Relaxed structures from a DFT study of these cases:
- the reaction HfCl2* + F* + HCl(g) → HfCl3* + HF(g) at a top Hf atom (originally bonded to already come out onto the surface, 6.3 Å from its site, and has 6 F) on fluorinated monoclinic HfO2(-111), with 18.3 F per nm²
- the reaction HfCl3* + F* → Hf vacancy + HfFCl3(g) at a top Hf atom (originally bonded to already come out onto the surface, 6.3 Å from its site, and has 6 F) on fluorinated monoclinic HfO2(-111), with 18.3 F per nm²
- the reaction Hf* + 4 F* → Hf vacancy + HfF4(g) at a top Hf atom (originally bonded to already come out onto the surface, 6.3 Å from its site, and has 6 F) on fluorinated monoclinic HfO2(-111), with 18.3 F per nm²
- the reaction Hf* + 4 F* + 3 HCl(g) → Hf vacancy + HfFCl3(g) + 3 HF(g) at a top Hf atom (originally bonded to already come out onto the surface, 6.3 Å from its site, and has 6 F) on fluorinated monoclinic HfO2(-111), with 18.3 F per nm²
- the reaction HfCl2* + F* + SiCl4(g) → HfCl3* + SiFCl3(g) at a top Hf atom (originally bonded to already come out onto the surface, 6.3 Å from its site, and has 6 F) on fluorinated monoclinic HfO2(-111), with 18.3 F per nm²
- the reaction Hf* + 4 F* + 3 SiCl4(g) → Hf vacancy + HfFCl3(g) + 3 SiFCl3(g) at a top Hf atom (originally bonded to already come out onto the surface, 6.3 Å from its site, and has 6 F) on fluorinated monoclinic HfO2(-111), with 18.3 F per nm²
- a top Hf atom (originally bonded to already come out onto the surface, 6.3 Å from its site, and has 6 F) carrying 2 Cl (the surface has 2 F fewer) on fluorinated monoclinic HfO2(-111), with 18.3 F per nm²
- a top Hf atom (originally bonded to already come out onto the surface, 6.3 Å from its site, and has 6 F) carrying 3 Cl (the surface has 3 F fewer) on fluorinated monoclinic HfO2(-111), with 18.3 F per nm²

They can include metastable forms and reference structures, such as a clean host or a free molecule. Learned potentials proposed many of the starting structures, and made any amorphous part.

A slab (Cl3F45Hf36O48), relaxed in r2SCAN+rVV10 with the first 48 atoms held:
132
Lattice="11.8704 0 0 -4.9449 11.0328 0 0 0 30" pbc="T T F"
F 9.338 1.95 6.002
F 3.736 5.632 6
F -1.868 9.308 6
F 6.496 1.331 6.55
F 0.893 5.012 6.549
F 7.156 8.689 6.55
F 2.478 2.904 6.79
F 8.741 6.584 6.793
F 3.136 10.257 6.793
F -0.059 2.375 6.91
F 6.208 6.051 6.912
F 0.603 9.726 6.913
F 7.902 3.656 7.112
F 2.297 7.333 7.113
F -3.308 11.009 7.113
F 10.588 0.273 7.436
F 4.982 3.952 7.436
F -0.624 7.63 7.437
O 4.238 0.622 7.831
Hf 9.644 2.478 7.787
O -1.368 4.301 7.831
Hf 4.039 6.155 7.787
O 4.898 7.978 7.832
Hf -1.566 9.832 7.787
Hf 6.326 0.195 8.047
Hf 0.721 3.875 8.045
Hf 6.986 7.552 8.046
Hf 3.796 2.488 8.232
Hf -1.809 6.166 8.234
Hf 4.457 9.844 8.233
F 8.348 0.873 8.5
F 2.743 4.551 8.499
F -2.862 8.229 8.502
Hf 0.484 0.349 8.714
Hf 6.749 4.027 8.713
Hf 1.143 7.705 8.713
F 1.806 2.053 8.871
O 5.873 2.157 8.941
F 8.072 5.729 8.873
O 0.267 5.835 8.941
F 2.467 9.407 8.875
O 6.533 9.512 8.942
O -0.677 2.062 9.205
O 5.588 5.74 9.205
O -0.017 9.419 9.206
O 8.494 3.226 9.455
O 2.889 6.904 9.455
O -2.716 10.583 9.456
O 3.787 2.895 10.178
O -1.814 6.575 10.175
O 4.481 10.277 10.176
O 6.598 0.195 10.466
O 0.966 3.81 10.468
O 7.286 7.562 10.509
O 0.226 0.261 10.81
O 6.486 3.933 10.806
O 0.853 7.637 10.807
Hf 5.499 1.967 11.048
Hf -0.099 5.641 11.084
Hf 6.16 9.318 11.099
Hf -0.297 2.291 11.249
O 4.89 7.766 11.236
O 4.2 0.432 11.279
O -1.388 4.069 11.337
Hf 5.965 5.983 11.298
Hf 0.366 9.669 11.317
Hf 8.53 3.492 11.53
O 4.038 5.349 11.512
Hf 2.912 7.131 11.508
Hf -2.669 10.838 11.514
O 9.628 1.686 11.575
O -1.584 9.043 11.568
Hf 8.355 0.1 11.723
Hf 2.722 3.832 11.76
Hf -2.857 7.459 11.752
O 7.997 5.535 12.043
O 2.415 9.221 11.986
O 1.74 1.836 12.107
O 1.656 5.589 12.117
O 7.209 1.887 12.297
O -3.969 9.286 12.367
O 4.519 2.919 12.618
O -1.182 6.5 12.634
O 5.136 10.218 12.648
F -0.275 2.443 13.353
O 5.878 6.117 13.392
O 0.448 10.024 13.373
O 3.431 7.481 13.529
O 8.683 3.627 13.634
O -2.28 10.971 13.648
O 2.427 3.652 13.888
O -3.24 7.302 13.887
O 3.105 11.019 13.901
F 0.799 7.489 14.001
Hf 2.158 9.059 14.076
Hf 1.454 1.659 14.202
Hf 7.669 5.363 14.153
F 0.094 4.977 14.272
O 0.207 0.053 14.45
Hf 7.707 2.041 14.472
Hf 4.524 3.252 14.522
F 6.137 8.636 14.455
F 5.6 1.319 14.571
Hf -1.113 6.765 14.597
Hf -3.507 9.317 14.557
Hf 5.171 10.608 14.625
O 6.449 3.705 14.694
F 9.744 1.534 14.931
Hf 4.729 6.887 14.99
O -1.485 8.709 15.003
Hf -0.663 10.587 15.133
F 3.329 1.776 15.331
O 3.979 5.03 15.278
F 9.393 5.484 15.433
F 3.832 9.136 15.356
Hf 1.785 5.03 15.499
F 0.927 2.895 15.708
F 6.645 6.148 15.731
F 1.107 9.534 15.741
F 2.603 6.929 15.805
F -2.649 10.648 15.978
F 0.156 6.295 16.193
F 7.582 1.763 16.345
F 7.717 8.635 16.342
F 5.675 10.288 16.581
F 5.118 7.673 16.828
F 4.688 0.24 16.854
F 2.073 4.51 17.265
Hf 6.387 8.902 18.099
Cl -4.052 10.559 18.872
Cl 7.345 6.981 18.991
Cl 4.533 9.267 19.435

A slab (Cl3F45Hf36O48), relaxed in r2SCAN+rVV10 with the first 48 atoms held:
132
Lattice="11.8704 0 0 -4.9449 11.0328 0 0 0 30" pbc="T T F"
F 9.338 1.95 6.002
F 3.736 5.632 6
F -1.868 9.308 6
F 6.496 1.331 6.55
F 0.893 5.012 6.549
F 7.156 8.689 6.55
F 2.478 2.904 6.79
F 8.741 6.584 6.793
F 3.136 10.257 6.793
F -0.059 2.375 6.91
F 6.208 6.051 6.912
F 0.603 9.726 6.913
F 7.902 3.656 7.112
F 2.297 7.333 7.113
F -3.308 11.009 7.113
F 10.588 0.273 7.436
F 4.982 3.952 7.436
F -0.624 7.63 7.437
O 4.238 0.622 7.831
Hf 9.644 2.478 7.787
O -1.368 4.301 7.831
Hf 4.039 6.155 7.787
O 4.898 7.978 7.832
Hf -1.566 9.832 7.787
Hf 6.326 0.195 8.047
Hf 0.721 3.875 8.045
Hf 6.986 7.552 8.046
Hf 3.796 2.488 8.232
Hf -1.809 6.166 8.234
Hf 4.457 9.844 8.233
F 8.348 0.873 8.5
F 2.743 4.551 8.499
F -2.862 8.229 8.502
Hf 0.484 0.349 8.714
Hf 6.749 4.027 8.713
Hf 1.143 7.705 8.713
F 1.806 2.053 8.871
O 5.873 2.157 8.941
F 8.072 5.729 8.873
O 0.267 5.835 8.941
F 2.467 9.407 8.875
O 6.533 9.512 8.942
O -0.677 2.062 9.205
O 5.588 5.74 9.205
O -0.017 9.419 9.206
O 8.494 3.226 9.455
O 2.889 6.904 9.455
O -2.716 10.583 9.456
O 3.788 2.894 10.178
O -1.813 6.577 10.174
O 4.481 10.279 10.176
O 6.599 0.194 10.467
O 0.967 3.81 10.468
O 7.285 7.565 10.506
O 0.226 0.26 10.811
O 6.486 3.932 10.807
O 0.854 7.637 10.808
Hf 5.499 1.966 11.048
Hf -0.099 5.641 11.084
Hf 6.159 9.32 11.1
Hf -0.296 2.291 11.248
O 4.888 7.768 11.232
O 4.201 0.431 11.282
O -1.389 4.07 11.33
Hf 5.964 5.986 11.296
Hf 0.368 9.668 11.319
Hf 8.531 3.493 11.527
O 4.039 5.348 11.514
Hf 2.912 7.131 11.508
Hf -2.668 10.837 11.515
O 9.63 1.686 11.578
O -1.583 9.043 11.569
Hf 8.358 0.097 11.726
Hf -2.857 7.46 11.75
Hf 2.724 3.831 11.76
O 7.993 5.54 12.036
O 2.416 9.22 11.988
O 1.746 1.833 12.105
O 1.656 5.588 12.117
O 7.21 1.882 12.297
O -3.97 9.285 12.37
O 4.521 2.918 12.621
O -1.182 6.5 12.633
O 5.131 10.211 12.654
F -0.255 2.471 13.345
O 5.878 6.138 13.39
O 0.452 10.022 13.376
O 3.429 7.476 13.53
O 8.672 3.64 13.624
O -2.278 10.969 13.654
O 2.43 3.653 13.888
O -3.238 7.304 13.882
O 3.102 11.009 13.913
F 0.8 7.489 14.004
Hf 7.668 5.37 14.146
Hf 2.164 9.059 14.081
Hf 1.456 1.661 14.199
F 0.094 4.98 14.271
O 0.205 0.056 14.429
Hf 7.702 2.047 14.461
Hf 4.522 3.253 14.525
F 6.153 8.665 14.51
F 5.599 1.321 14.579
Hf -1.114 6.765 14.596
Hf -3.51 9.317 14.562
Hf 5.168 10.628 14.635
O 6.446 3.71 14.697
F 9.752 1.57 14.82
Hf 4.725 6.892 14.997
O -1.483 8.71 15.002
Hf -0.665 10.584 15.133
F 3.326 1.774 15.333
O 3.979 5.036 15.275
F 9.39 5.484 15.427
F 3.868 9.11 15.353
Hf 1.783 5.033 15.496
F 0.925 2.897 15.705
F 6.635 6.147 15.72
F 1.113 9.534 15.744
F 2.605 6.933 15.813
F -2.666 10.641 15.99
F 0.156 6.294 16.193
F 7.623 1.743 16.332
F 7.775 8.554 16.344
F 4.682 0.233 16.855
F 5.134 7.624 16.874
Cl 5.621 10.672 17.09
F 2.074 4.505 17.258
Hf 6.625 8.439 18.225
Cl 7.648 6.398 18.682
F -3.945 9.621 18.877
Cl 5.042 8.59 19.91
